Relaxed structures from a DFT study of these cases:
- a 2-atom Ta cluster on TiN(111), with a full layer of O in the places of the next N
- a single Ta adatom on TiN(111), with a full layer of O in the places of the next N
- a 3-atom Ta cluster on TiN(111), with a full layer of O in the places of the next N
- a 4-atom Ta cluster on TiN(111), with a full layer of O in the places of the next N
- a 5-atom Ta cluster on TiN(111), with a full layer of O in the places of the next N
- a 6-atom Ta cluster on TiN(111), with a full layer of O in the places of the next N

They can include metastable forms and reference structures, such as a clean host or a free molecule. Learned potentials proposed many of the starting structures, and made any amorphous part.

A slab (N36O24Ta6Ti48, net moment 0.4 μB), relaxed in r2SCAN+rVV10 with the first 48 atoms held:
114
Lattice="10.3475 0 0 -5.1737 8.9612 0 0 0 27.7" pbc="T T F"
O 1.725 0 2
O 6.898 0 2
O -0.862 1.494 2
O 4.311 1.494 2
O 1.725 2.987 2
O 6.898 2.987 2
O -0.862 4.481 2
O 4.311 4.481 2
O -3.449 5.974 2
O 1.725 5.974 2
O -0.862 7.468 2
O 4.311 7.468 2
Ti 3.449 0 2.95
Ti 8.623 0 2.95
Ti 0.862 1.494 2.95
Ti 6.036 1.494 2.95
Ti -1.725 2.987 2.95
Ti 3.449 2.987 2.95
Ti 0.862 4.481 2.95
Ti 6.036 4.481 2.95
Ti -1.725 5.974 2.95
Ti 3.449 5.974 2.95
Ti -4.312 7.468 2.95
Ti 0.862 7.468 2.95
N 0 0 4.17
N 5.174 0 4.17
N 2.587 1.494 4.17
N 7.761 1.494 4.17
N 0 2.987 4.17
N 5.174 2.987 4.17
N -2.587 4.481 4.17
N 2.587 4.481 4.17
N 0 5.974 4.17
N 5.174 5.974 4.17
N -2.587 7.468 4.17
N 2.587 7.468 4.17
Ti 1.725 0 5.389
Ti 6.898 0 5.389
Ti -0.862 1.494 5.389
Ti 4.311 1.494 5.389
Ti 1.725 2.987 5.389
Ti 6.898 2.987 5.389
Ti -0.862 4.481 5.389
Ti 4.311 4.481 5.389
Ti -3.449 5.974 5.389
Ti 1.725 5.974 5.389
Ti -0.862 7.468 5.389
Ti 4.311 7.468 5.389
N 3.448 0.001 6.619
N 8.626 0.001 6.613
N 0.867 1.499 6.615
N 6.039 1.49 6.615
N -1.721 2.985 6.613
N 3.447 2.987 6.617
N 0.859 4.482 6.612
N 6.033 4.479 6.612
N -1.729 5.974 6.613
N 3.45 5.973 6.608
N -4.311 7.467 6.614
N 0.86 7.467 6.616
Ti 0.012 0.009 7.839
Ti 2.596 1.49 7.849
Ti 7.766 1.493 7.831
Ti 5.174 2.973 7.831
Ti 2.578 4.487 7.848
Ti 7.755 4.472 7.845
Ti -0.013 5.977 7.831
Ti 5.172 5.97 7.837
Ti -2.582 7.469 7.845
Ti 2.588 7.469 7.836
Ti 5.168 0.005 7.857
Ti 0.002 2.988 7.856
N 1.729 0.003 9.075
N 6.908 0.006 9.053
N 4.31 1.493 9.077
N 9.474 1.495 9.071
N 1.717 2.979 9.059
N 6.903 2.993 9.059
N -0.853 4.483 9.057
N 4.311 4.49 9.059
N -3.453 5.985 9.052
N 1.74 5.955 9.055
N -0.868 7.466 9.073
N 4.302 7.46 9.057
Ti 6.047 1.526 10.216
Ti 3.423 3.036 10.218
Ti -1.756 5.928 10.232
Ti 0.917 7.43 10.194
Ti 0.811 1.496 10.269
Ti -1.693 3.036 10.263
Ti 0.889 4.44 10.273
Ti 6.06 4.527 10.251
Ti 3.45 5.979 10.333
Ti 5.978 7.478 10.254
Ti 3.482 8.925 10.263
Ti -1.732 8.952 10.259
O 0.098 8.924 11.231
O 0.005 0.002 11.28
O -0.001 2.989 11.285
O 2.588 4.492 11.282
O 7.739 4.471 11.271
O 5.172 5.969 11.276
O 2.589 7.467 11.259
O 2.564 1.527 11.389
O 7.77 1.513 11.43
O 5.158 3.043 11.35
O -0.016 5.96 11.414
O -2.649 7.432 11.353
Ta 0.082 8.903 13.228
Ta 2.99 1.258 13.318
Ta 7.392 1.619 13.347
Ta 5.178 2.694 13.33
Ta -0.268 6.241 13.339
Ta -2.327 7.597 13.325

A slab (N36O24Ta6Ti48), relaxed in r2SCAN+rVV10 with the first 48 atoms held:
114
Lattice="10.3475 0 0 -5.1737 8.9612 0 0 0 27.7" pbc="T T F"
O 1.725 0 2
O 6.898 0 2
O -0.862 1.494 2
O 4.311 1.494 2
O 1.725 2.987 2
O 6.898 2.987 2
O -0.862 4.481 2
O 4.311 4.481 2
O -3.449 5.974 2
O 1.725 5.974 2
O -0.862 7.468 2
O 4.311 7.468 2
Ti 3.449 0 2.95
Ti 8.623 0 2.95
Ti 0.862 1.494 2.95
Ti 6.036 1.494 2.95
Ti -1.725 2.987 2.95
Ti 3.449 2.987 2.95
Ti 0.862 4.481 2.95
Ti 6.036 4.481 2.95
Ti -1.725 5.974 2.95
Ti 3.449 5.974 2.95
Ti -4.312 7.468 2.95
Ti 0.862 7.468 2.95
N 0 0 4.17
N 5.174 0 4.17
N 2.587 1.494 4.17
N 7.761 1.494 4.17
N 0 2.987 4.17
N 5.174 2.987 4.17
N -2.587 4.481 4.17
N 2.587 4.481 4.17
N 0 5.974 4.17
N 5.174 5.974 4.17
N -2.587 7.468 4.17
N 2.587 7.468 4.17
Ti 1.725 0 5.389
Ti 6.898 0 5.389
Ti -0.862 1.494 5.389
Ti 4.311 1.494 5.389
Ti 1.725 2.987 5.389
Ti 6.898 2.987 5.389
Ti -0.862 4.481 5.389
Ti 4.311 4.481 5.389
Ti -3.449 5.974 5.389
Ti 1.725 5.974 5.389
Ti -0.862 7.468 5.389
Ti 4.311 7.468 5.389
N 3.453 0.006 6.619
N 8.62 0.001 6.62
N 0.867 1.488 6.62
N 6.032 1.493 6.622
N -1.716 2.977 6.613
N 3.45 2.984 6.622
N 0.865 4.479 6.62
N 6.038 4.484 6.606
N -1.712 5.979 6.602
N 3.436 5.976 6.613
N -4.314 7.481 6.602
N 0.855 7.469 6.62
Ti 7.75 1.493 7.837
Ti 0.006 2.971 7.836
Ti 5.181 3.001 7.83
Ti -2.562 4.477 7.79
Ti 2.592 4.471 7.838
Ti 5.159 5.994 7.789
Ti -2.591 7.462 7.834
Ti 2.57 7.465 7.836
Ti 5.181 0.012 7.863
Ti 10.336 0.001 7.863
Ti 2.593 1.506 7.862
Ti 0.006 5.965 7.862
N 1.698 0.008 9.04
N -0.83 4.465 9.046
N -3.419 6.026 8.981
N -0.842 7.449 9.04
N 4.282 7.488 9.046
N 6.876 0.007 9.107
N 4.29 1.457 9.076
N 9.483 1.493 9.083
N 1.742 2.971 9.107
N 6.899 2.958 9.051
N 4.286 4.467 9.051
N 1.725 5.973 9.083
Ti 6.09 4.575 10.003
Ti -1.666 2.992 10.219
Ti -1.66 5.963 10.21
Ti 3.424 6.027 10.219
Ti 5.994 7.518 10.21
Ti -1.815 8.805 10.236
Ti 0.857 1.475 10.332
Ti 5.949 1.473 10.317
Ti 3.474 2.902 10.317
Ti 0.875 4.456 10.314
Ti 0.849 7.454 10.332
Ti 3.421 8.96 10.314
O 0.009 2.97 11.272
O 5.39 3.361 11.334
O -0.013 5.944 11.268
O 2.567 7.466 11.272
O 5.154 8.935 11.268
O 2.526 1.361 11.436
O 7.795 4.387 11.44
O 5.076 5.958 11.44
O -0.084 8.843 11.436
O 7.749 1.546 11.46
O 2.638 4.497 11.46
O -2.627 7.398 11.512
Ta 6.79 5.787 12.394
Ta 4.197 1.296 12.622
Ta 6.683 2.712 12.808
Ta 4.18 4.157 12.809
Ta 6.114 4.616 14.682
Ta 4.866 2.453 14.799

A slab (N36O24Ta6Ti48), relaxed in r2SCAN+rVV10 with the first 48 atoms held:
114
Lattice="10.3475 0 0 -5.1737 8.9612 0 0 0 27.7" pbc="T T F"
O 1.725 0 2
O 6.898 0 2
O -0.862 1.494 2
O 4.311 1.494 2
O 1.725 2.987 2
O 6.898 2.987 2
O -0.862 4.481 2
O 4.311 4.481 2
O -3.449 5.974 2
O 1.725 5.974 2
O -0.862 7.468 2
O 4.311 7.468 2
Ti 3.449 0 2.95
Ti 8.623 0 2.95
Ti 0.862 1.494 2.95
Ti 6.036 1.494 2.95
Ti -1.725 2.987 2.95
Ti 3.449 2.987 2.95
Ti 0.862 4.481 2.95
Ti 6.036 4.481 2.95
Ti -1.725 5.974 2.95
Ti 3.449 5.974 2.95
Ti -4.312 7.468 2.95
Ti 0.862 7.468 2.95
N 0 0 4.17
N 5.174 0 4.17
N 2.587 1.494 4.17
N 7.761 1.494 4.17
N 0 2.987 4.17
N 5.174 2.987 4.17
N -2.587 4.481 4.17
N 2.587 4.481 4.17
N 0 5.974 4.17
N 5.174 5.974 4.17
N -2.587 7.468 4.17
N 2.587 7.468 4.17
Ti 1.725 0 5.389
Ti 6.898 0 5.389
Ti -0.862 1.494 5.389
Ti 4.311 1.494 5.389
Ti 1.725 2.987 5.389
Ti 6.898 2.987 5.389
Ti -0.862 4.481 5.389
Ti 4.311 4.481 5.389
Ti -3.449 5.974 5.389
Ti 1.725 5.974 5.389
Ti -0.862 7.468 5.389
Ti 4.311 7.468 5.389
N 3.448 0.001 6.615
N 0.864 1.493 6.615
N 6.05 1.492 6.619
N -1.729 2.993 6.615
N 3.452 2.993 6.61
N 0.854 4.492 6.619
N 6.039 4.477 6.614
N -1.731 5.972 6.614
N 3.444 5.975 6.614
N 0.87 7.467 6.615
N 6.033 7.463 6.619
N 3.45 8.955 6.614
Ti 0.006 0.005 7.835
Ti 5.171 0.001 7.821
Ti 2.594 1.507 7.811
Ti 0.002 2.985 7.821
Ti 5.169 2.971 7.82
Ti 2.576 4.468 7.82
Ti -2.585 7.476 7.835
Ti 7.804 1.489 7.862
Ti -2.588 4.483 7.864
Ti -0.026 6.01 7.862
Ti 5.16 5.951 7.86
Ti 2.589 7.467 7.864
N 6.928 2.978 9.049
N 4.308 4.474 9.047
N 1.702 5.996 9.049
N 6.907 -0.001 9.079
N 4.317 1.497 9.068
N 9.472 1.489 9.062
N 1.724 2.994 9.069
N -0.868 4.488 9.079
N -3.435 5.971 9.06
N -0.86 7.454 9.062
N 4.301 7.478 9.06
N -3.462 8.938 9.054
Ti 0.788 1.475 10.153
Ti 6.126 1.493 10.229
Ti 3.485 3.05 10.204
Ti 6.091 4.46 10.226
Ti 0.817 4.558 10.229
Ti 3.404 6.011 10.226
Ti -1.704 8.888 10.153
Ti -1.702 2.982 10.321
Ti -1.754 5.98 10.334
Ti 5.953 7.325 10.279
Ti 0.847 7.485 10.322
Ti 3.469 8.939 10.334
O 2.579 1.478 11.329
O 7.801 1.481 11.273
O -2.584 4.478 11.274
O -0.031 6.003 11.273
O 2.583 7.469 11.274
O 0.074 3.014 11.45
O -2.672 7.537 11.364
O -5.071 8.922 11.364
O 5.16 0.077 11.45
O 5.321 2.898 11.478
O 2.435 4.565 11.478
O 5.131 5.901 11.473
Ta 4.179 4.25 12.453
Ta 1.779 0.092 12.816
Ta 4.16 1.349 12.773
Ta 1.677 2.784 12.771
Ta 3.608 3.267 14.792
Ta 2.435 1.227 14.962

A slab (N36O24Ta6Ti48), relaxed in r2SCAN+rVV10 with the first 48 atoms held:
114
Lattice="10.3475 0 0 -5.1737 8.9612 0 0 0 27.7" pbc="T T F"
O 1.725 0 2
O 6.898 0 2
O -0.862 1.494 2
O 4.311 1.494 2
O 1.725 2.987 2
O 6.898 2.987 2
O -0.862 4.481 2
O 4.311 4.481 2
O -3.449 5.974 2
O 1.725 5.974 2
O -0.862 7.468 2
O 4.311 7.468 2
Ti 3.449 0 2.95
Ti 8.623 0 2.95
Ti 0.862 1.494 2.95
Ti 6.036 1.494 2.95
Ti -1.725 2.987 2.95
Ti 3.449 2.987 2.95
Ti 0.862 4.481 2.95
Ti 6.036 4.481 2.95
Ti -1.725 5.974 2.95
Ti 3.449 5.974 2.95
Ti -4.312 7.468 2.95
Ti 0.862 7.468 2.95
N 0 0 4.17
N 5.174 0 4.17
N 2.587 1.494 4.17
N 7.761 1.494 4.17
N 0 2.987 4.17
N 5.174 2.987 4.17
N -2.587 4.481 4.17
N 2.587 4.481 4.17
N 0 5.974 4.17
N 5.174 5.974 4.17
N -2.587 7.468 4.17
N 2.587 7.468 4.17
Ti 1.725 0 5.389
Ti 6.898 0 5.389
Ti -0.862 1.494 5.389
Ti 4.311 1.494 5.389
Ti 1.725 2.987 5.389
Ti 6.898 2.987 5.389
Ti -0.862 4.481 5.389
Ti 4.311 4.481 5.389
Ti -3.449 5.974 5.389
Ti 1.725 5.974 5.389
Ti -0.862 7.468 5.389
Ti 4.311 7.468 5.389
N 0.856 1.483 6.624
N 6.028 1.483 6.605
N 3.444 2.984 6.609
N 8.626 2.979 6.612
N 0.865 4.476 6.611
N 6.032 4.495 6.601
N -1.723 5.981 6.62
N 3.456 5.984 6.62
N -4.308 7.476 6.629
N 0.863 7.472 6.614
N -1.73 8.955 6.616
N 3.456 8.957 6.631
Ti 5.154 0.002 7.832
Ti 2.571 1.466 7.842
Ti 7.733 1.49 7.827
Ti 0.016 2.973 7.838
Ti 5.201 2.994 7.81
Ti 2.581 4.495 7.834
Ti 7.743 4.476 7.813
Ti 0.033 5.97 7.826
Ti 0.004 0 7.878
Ti 5.192 5.999 7.857
Ti -2.585 7.476 7.87
Ti 2.565 7.459 7.853
N 4.318 1.464 9.036
N 6.873 2.985 9.018
N -0.841 4.462 9.003
N 4.34 4.536 9.011
N -0.851 7.483 9.044
N 1.714 0.033 9.099
N -0.833 1.461 9.092
N 1.68 2.979 9.068
N 1.74 5.968 9.071
N 6.863 5.974 9.057
N 4.327 7.475 9.124
N 1.729 8.947 9.085
Ti 3.463 3.022 10.007
Ti 8.56 2.945 10.122
Ti -1.751 5.933 10.086
Ti 6.064 1.531 10.242
Ti 5.971 4.429 10.206
Ti 3.439 0.032 10.311
Ti 0.88 4.505 10.269
Ti 3.418 5.965 10.293
Ti 0.865 7.416 10.254
Ti 0.897 1.536 10.439
Ti -4.195 7.503 10.371
Ti 3.473 8.942 10.391
O 7.753 1.491 11.253
O 2.581 7.458 11.28
O 5.295 0.057 11.396
O 5.03 2.995 11.389
O -0.245 3.173 11.38
O 2.622 4.352 11.385
O 5.2 5.928 11.435
O 5.125 8.953 11.445
O -0.028 5.843 11.47
Ta -1.577 4.346 12.434
Ta -1.458 7 12.447
O 1.417 1.901 12.502
Ta 3.24 2.496 12.497
Ta -3.483 8.93 12.861
Ta 6.434 6.026 12.987
Ta 4.395 0.36 13.14
O 7.17 4.237 13.428
O 5.901 7.564 13.94

A slab (N36O24Ta6Ti48, net moment 1.2 μB), relaxed in RPBE with the first 48 atoms held:
114
Lattice="10.3475 0 0 -5.1737 8.9612 0 0 0 27.7" pbc="T T F"
O 1.725 0 2
O 6.898 0 2
O -0.862 1.494 2
O 4.311 1.494 2
O 1.725 2.987 2
O 6.898 2.987 2
O -0.862 4.481 2
O 4.311 4.481 2
O -3.449 5.974 2
O 1.725 5.974 2
O -0.862 7.468 2
O 4.311 7.468 2
Ti 3.449 0 2.95
Ti 8.623 0 2.95
Ti 0.862 1.494 2.95
Ti 6.036 1.494 2.95
Ti -1.725 2.987 2.95
Ti 3.449 2.987 2.95
Ti 0.862 4.481 2.95
Ti 6.036 4.481 2.95
Ti -1.725 5.974 2.95
Ti 3.449 5.974 2.95
Ti -4.312 7.468 2.95
Ti 0.862 7.468 2.95
N 0 0 4.17
N 5.174 0 4.17
N 2.587 1.494 4.17
N 7.761 1.494 4.17
N 0 2.987 4.17
N 5.174 2.987 4.17
N -2.587 4.481 4.17
N 2.587 4.481 4.17
N 0 5.974 4.17
N 5.174 5.974 4.17
N -2.587 7.468 4.17
N 2.587 7.468 4.17
Ti 1.725 0 5.389
Ti 6.898 0 5.389
Ti -0.862 1.494 5.389
Ti 4.311 1.494 5.389
Ti 1.725 2.987 5.389
Ti 6.898 2.987 5.389
Ti -0.862 4.481 5.389
Ti 4.311 4.481 5.389
Ti -3.449 5.974 5.389
Ti 1.725 5.974 5.389
Ti -0.862 7.468 5.389
Ti 4.311 7.468 5.389
N 3.449 0.001 6.649
N 8.627 0.001 6.647
N 0.867 1.499 6.647
N 6.04 1.49 6.647
N -1.722 2.984 6.647
N 3.447 2.988 6.649
N 0.859 4.483 6.647
N 6.034 4.479 6.645
N -1.728 5.973 6.646
N 3.449 5.975 6.643
N -4.311 7.466 6.647
N 0.86 7.467 6.648
Ti 0.014 0.01 7.896
Ti 5.169 0.003 7.91
Ti 2.595 1.49 7.898
Ti 7.764 1.493 7.884
Ti 0.003 2.987 7.91
Ti 5.174 2.973 7.884
Ti 2.579 4.487 7.904
Ti 7.755 4.471 7.903
Ti -0.011 5.979 7.886
Ti 5.172 5.969 7.89
Ti -2.579 7.47 7.897
Ti 2.584 7.471 7.894
N 1.724 0.003 9.144
N 6.906 0.003 9.13
N 4.31 1.494 9.146
N 9.477 1.495 9.148
N 1.72 2.981 9.137
N 6.903 2.991 9.132
N -0.855 4.482 9.134
N 4.311 4.487 9.135
N -3.452 5.982 9.128
N 1.735 5.962 9.133
N -0.864 7.462 9.146
N 4.304 7.463 9.133
Ti 6.047 1.52 10.296
Ti 3.429 3.031 10.317
Ti 6.057 4.519 10.344
Ti -1.754 5.933 10.327
Ti 0.911 7.443 10.3
Ti -1.739 8.949 10.32
Ti 0.815 1.494 10.364
Ti -1.695 3.033 10.357
Ti 0.888 4.443 10.366
Ti 3.448 5.978 10.424
Ti 5.986 7.475 10.35
Ti 3.482 8.925 10.357
O 0.003 0.001 11.402
O 0 2.987 11.407
O 2.589 4.49 11.404
O 7.742 4.474 11.392
O 5.171 5.969 11.4
O 2.591 7.465 11.384
O 0.069 8.942 11.395
O 2.591 1.502 11.543
O 5.169 3.027 11.504
O -2.635 7.449 11.507
O 7.751 1.513 11.595
O -0.019 5.963 11.579
Ta 0.078 8.914 13.422
Ta 2.978 1.265 13.51
Ta 7.416 1.638 13.534
Ta 5.192 2.734 13.519
Ta -0.264 6.215 13.522
Ta -2.348 7.568 13.514

A slab (N36O24Ta6Ti48, net moment 0.5 μB), relaxed in PBEsol with the first 48 atoms held:
114
Lattice="10.3475 0 0 -5.1737 8.9612 0 0 0 27.7" pbc="T T F"
O 1.725 0 2
O 6.898 0 2
O -0.862 1.494 2
O 4.311 1.494 2
O 1.725 2.987 2
O 6.898 2.987 2
O -0.862 4.481 2
O 4.311 4.481 2
O -3.449 5.974 2
O 1.725 5.974 2
O -0.862 7.468 2
O 4.311 7.468 2
Ti 3.449 0 2.95
Ti 8.623 0 2.95
Ti 0.862 1.494 2.95
Ti 6.036 1.494 2.95
Ti -1.725 2.987 2.95
Ti 3.449 2.987 2.95
Ti 0.862 4.481 2.95
Ti 6.036 4.481 2.95
Ti -1.725 5.974 2.95
Ti 3.449 5.974 2.95
Ti -4.312 7.468 2.95
Ti 0.862 7.468 2.95
N 0 0 4.17
N 5.174 0 4.17
N 2.587 1.494 4.17
N 7.761 1.494 4.17
N 0 2.987 4.17
N 5.174 2.987 4.17
N -2.587 4.481 4.17
N 2.587 4.481 4.17
N 0 5.974 4.17
N 5.174 5.974 4.17
N -2.587 7.468 4.17
N 2.587 7.468 4.17
Ti 1.725 0 5.389
Ti 6.898 0 5.389
Ti -0.862 1.494 5.389
Ti 4.311 1.494 5.389
Ti 1.725 2.987 5.389
Ti 6.898 2.987 5.389
Ti -0.862 4.481 5.389
Ti 4.311 4.481 5.389
Ti -3.449 5.974 5.389
Ti 1.725 5.974 5.389
Ti -0.862 7.468 5.389
Ti 4.311 7.468 5.389
N 3.449 0.001 6.606
N 8.625 0.002 6.6
N 0.868 1.499 6.601
N 6.039 1.489 6.603
N -1.722 2.985 6.6
N 3.448 2.986 6.603
N 0.859 4.482 6.6
N 6.034 4.479 6.599
N -1.728 5.975 6.602
N 3.449 5.973 6.595
N -4.31 7.467 6.6
N 0.858 7.468 6.603
Ti 0.012 0.009 7.814
Ti 5.168 0.003 7.836
Ti 2.595 1.49 7.827
Ti 7.766 1.494 7.811
Ti 0.001 2.988 7.83
Ti 5.174 2.974 7.81
Ti 2.58 4.485 7.822
Ti 7.756 4.472 7.823
Ti -0.011 5.978 7.814
Ti 5.172 5.97 7.812
Ti -2.582 7.47 7.824
Ti 2.586 7.469 7.812
N 1.729 0.002 9.04
N 6.906 0.005 9.019
N 4.311 1.491 9.046
N 9.475 1.496 9.036
N 1.718 2.98 9.024
N 6.903 2.994 9.024
N -0.855 4.483 9.024
N 4.311 4.489 9.023
N -3.451 5.983 9.019
N 1.74 5.956 9.019
N -0.868 7.465 9.046
N 4.301 7.461 9.019
Ti 0.806 1.493 10.221
Ti 6.047 1.531 10.176
Ti -1.692 3.04 10.219
Ti 3.424 3.038 10.179
Ti 0.892 4.435 10.224
Ti 6.06 4.528 10.207
Ti -1.758 5.927 10.2
Ti 0.921 7.431 10.165
Ti 5.975 7.477 10.209
Ti -1.736 8.949 10.217
Ti 3.484 8.92 10.213
Ti 3.448 5.977 10.279
O 0.002 0.001 11.233
O 0 2.987 11.236
O 2.588 4.491 11.236
O 7.737 4.47 11.233
O 5.169 5.971 11.227
O 2.595 7.465 11.217
O 0.101 8.935 11.178
O 2.567 1.527 11.343
O 5.157 3.051 11.314
O -2.66 7.433 11.317
O 7.767 1.505 11.392
O -0.006 5.945 11.368
Ta 3.007 1.245 13.246
Ta 0.074 8.908 13.161
Ta 7.377 1.618 13.281
Ta 5.18 2.696 13.279
Ta -0.257 6.253 13.267
Ta -2.317 7.584 13.271

A slab (N36O24Ta6Ti48), relaxed in RPBE with the first 48 atoms held:
114
Lattice="10.3475 0 0 -5.1737 8.9612 0 0 0 27.7" pbc="T T F"
O 1.725 0 2
O 6.898 0 2
O -0.862 1.494 2
O 4.311 1.494 2
O 1.725 2.987 2
O 6.898 2.987 2
O -0.862 4.481 2
O 4.311 4.481 2
O -3.449 5.974 2
O 1.725 5.974 2
O -0.862 7.468 2
O 4.311 7.468 2
Ti 3.449 0 2.95
Ti 8.623 0 2.95
Ti 0.862 1.494 2.95
Ti 6.036 1.494 2.95
Ti -1.725 2.987 2.95
Ti 3.449 2.987 2.95
Ti 0.862 4.481 2.95
Ti 6.036 4.481 2.95
Ti -1.725 5.974 2.95
Ti 3.449 5.974 2.95
Ti -4.312 7.468 2.95
Ti 0.862 7.468 2.95
N 0 0 4.17
N 5.174 0 4.17
N 2.587 1.494 4.17
N 7.761 1.494 4.17
N 0 2.987 4.17
N 5.174 2.987 4.17
N -2.587 4.481 4.17
N 2.587 4.481 4.17
N 0 5.974 4.17
N 5.174 5.974 4.17
N -2.587 7.468 4.17
N 2.587 7.468 4.17
Ti 1.725 0 5.389
Ti 6.898 0 5.389
Ti -0.862 1.494 5.389
Ti 4.311 1.494 5.389
Ti 1.725 2.987 5.389
Ti 6.898 2.987 5.389
Ti -0.862 4.481 5.389
Ti 4.311 4.481 5.389
Ti -3.449 5.974 5.389
Ti 1.725 5.974 5.389
Ti -0.862 7.468 5.389
Ti 4.311 7.468 5.389
N -1.713 2.978 6.648
N 6.037 4.482 6.641
N -1.714 5.976 6.638
N 3.436 5.98 6.648
N -4.315 7.477 6.638
N 3.451 0.003 6.651
N 8.62 0.003 6.652
N 0.867 1.49 6.652
N 6.031 1.493 6.655
N 3.451 2.983 6.656
N 0.866 4.479 6.652
N 0.857 7.47 6.652
Ti 5.174 0.009 7.918
Ti 10.334 0.004 7.911
Ti 2.594 1.498 7.918
Ti 7.748 1.498 7.893
Ti 0.015 2.977 7.902
Ti 5.179 2.996 7.892
Ti -2.568 4.474 7.855
Ti 2.597 4.472 7.893
Ti 0.01 5.965 7.911
Ti 5.159 5.987 7.855
Ti -2.592 7.458 7.887
Ti 2.57 7.476 7.902
N 1.702 0.006 9.115
N 6.899 2.961 9.133
N -0.834 4.468 9.124
N 4.288 4.468 9.133
N -3.427 6.013 9.063
N -0.846 7.451 9.115
N 4.286 7.486 9.124
N 6.878 0.007 9.176
N -0.862 1.495 9.159
N 4.292 1.46 9.159
N 1.741 2.973 9.176
N 1.726 5.975 9.159
Ti 6.08 4.557 10.114
Ti -1.667 2.985 10.322
Ti -1.659 5.967 10.293
Ti 3.418 6.022 10.322
Ti 5.997 7.521 10.293
Ti -1.797 8.837 10.329
Ti 0.869 1.477 10.429
Ti 5.986 1.46 10.375
Ti 3.445 2.927 10.375
Ti 0.862 4.461 10.406
Ti 0.844 7.466 10.429
Ti 3.432 8.951 10.406
O 0.013 2.97 11.398
O -0.012 5.948 11.392
O 2.566 7.47 11.398
O 5.157 8.938 11.392
O 5.404 3.385 11.532
O 2.521 1.369 11.59
O 7.743 1.545 11.616
O -2.527 4.4 11.595
O 2.64 4.492 11.616
O 5.074 5.985 11.595
O -0.075 8.842 11.59
O -2.633 7.388 11.675
Ta 6.788 5.783 12.547
Ta 4.184 1.272 12.797
Ta 6.673 2.666 13.015
Ta 4.146 4.125 13.015
Ta 6.113 4.614 14.891
Ta 4.848 2.424 15.037

A slab (N36O24Ta6Ti48), relaxed in PBEsol with the first 48 atoms held:
114
Lattice="10.3475 0 0 -5.1737 8.9612 0 0 0 27.7" pbc="T T F"
O 1.725 0 2
O 6.898 0 2
O -0.862 1.494 2
O 4.311 1.494 2
O 1.725 2.987 2
O 6.898 2.987 2
O -0.862 4.481 2
O 4.311 4.481 2
O -3.449 5.974 2
O 1.725 5.974 2
O -0.862 7.468 2
O 4.311 7.468 2
Ti 3.449 0 2.95
Ti 8.623 0 2.95
Ti 0.862 1.494 2.95
Ti 6.036 1.494 2.95
Ti -1.725 2.987 2.95
Ti 3.449 2.987 2.95
Ti 0.862 4.481 2.95
Ti 6.036 4.481 2.95
Ti -1.725 5.974 2.95
Ti 3.449 5.974 2.95
Ti -4.312 7.468 2.95
Ti 0.862 7.468 2.95
N 0 0 4.17
N 5.174 0 4.17
N 2.587 1.494 4.17
N 7.761 1.494 4.17
N 0 2.987 4.17
N 5.174 2.987 4.17
N -2.587 4.481 4.17
N 2.587 4.481 4.17
N 0 5.974 4.17
N 5.174 5.974 4.17
N -2.587 7.468 4.17
N 2.587 7.468 4.17
Ti 1.725 0 5.389
Ti 6.898 0 5.389
Ti -0.862 1.494 5.389
Ti 4.311 1.494 5.389
Ti 1.725 2.987 5.389
Ti 6.898 2.987 5.389
Ti -0.862 4.481 5.389
Ti 4.311 4.481 5.389
Ti -3.449 5.974 5.389
Ti 1.725 5.974 5.389
Ti -0.862 7.468 5.389
Ti 4.311 7.468 5.389
N 3.453 0.006 6.607
N 8.621 0 6.605
N 0.867 1.488 6.606
N 6.032 1.493 6.61
N -1.714 2.977 6.6
N 3.451 2.984 6.61
N 0.863 4.479 6.605
N 6.037 4.483 6.593
N -1.712 5.979 6.59
N 3.435 5.978 6.601
N -4.313 7.481 6.59
N 0.855 7.469 6.606
Ti 5.177 0.009 7.841
Ti 10.335 0.005 7.832
Ti 2.593 1.501 7.841
Ti 7.754 1.491 7.811
Ti 0.013 2.974 7.818
Ti 5.178 2.994 7.808
Ti -2.562 4.476 7.771
Ti 2.588 4.473 7.811
Ti 0.011 5.966 7.832
Ti 5.157 5.994 7.771
Ti -2.589 7.464 7.814
Ti 2.569 7.473 7.818
N -3.418 6.028 8.943
N 1.7 0.003 9.011
N -0.86 1.492 9.048
N 4.291 1.458 9.049
N 6.9 2.959 9.02
N -0.833 4.467 9.014
N 4.287 4.468 9.02
N 1.722 5.975 9.048
N -0.847 7.448 9.011
N 4.285 7.486 9.014
N 6.877 0.006 9.067
N 1.74 2.972 9.067
Ti 6.093 4.579 9.961
Ti 5.977 1.464 10.244
Ti 3.454 2.921 10.244
Ti -1.664 2.983 10.18
Ti -1.659 5.962 10.168
Ti 3.415 6.025 10.18
Ti 5.993 7.518 10.168
Ti -1.804 8.824 10.208
Ti 0.862 1.474 10.288
Ti 0.865 4.457 10.264
Ti 0.845 7.458 10.288
Ti 3.427 8.952 10.264
O 0.005 2.969 11.225
O -0.017 5.946 11.224
O 2.568 7.463 11.225
O 5.158 8.932 11.224
O 5.389 3.36 11.282
O 2.513 1.379 11.413
O 7.76 1.523 11.435
O 7.802 4.37 11.405
O 2.613 4.495 11.435
O 5.057 5.955 11.405
O -0.062 8.84 11.413
O -2.623 7.405 11.468
Ta 6.788 5.783 12.321
Ta 4.195 1.291 12.538
Ta 6.688 2.72 12.719
Ta 4.185 4.165 12.719
Ta 6.114 4.616 14.608
Ta 4.878 2.474 14.716
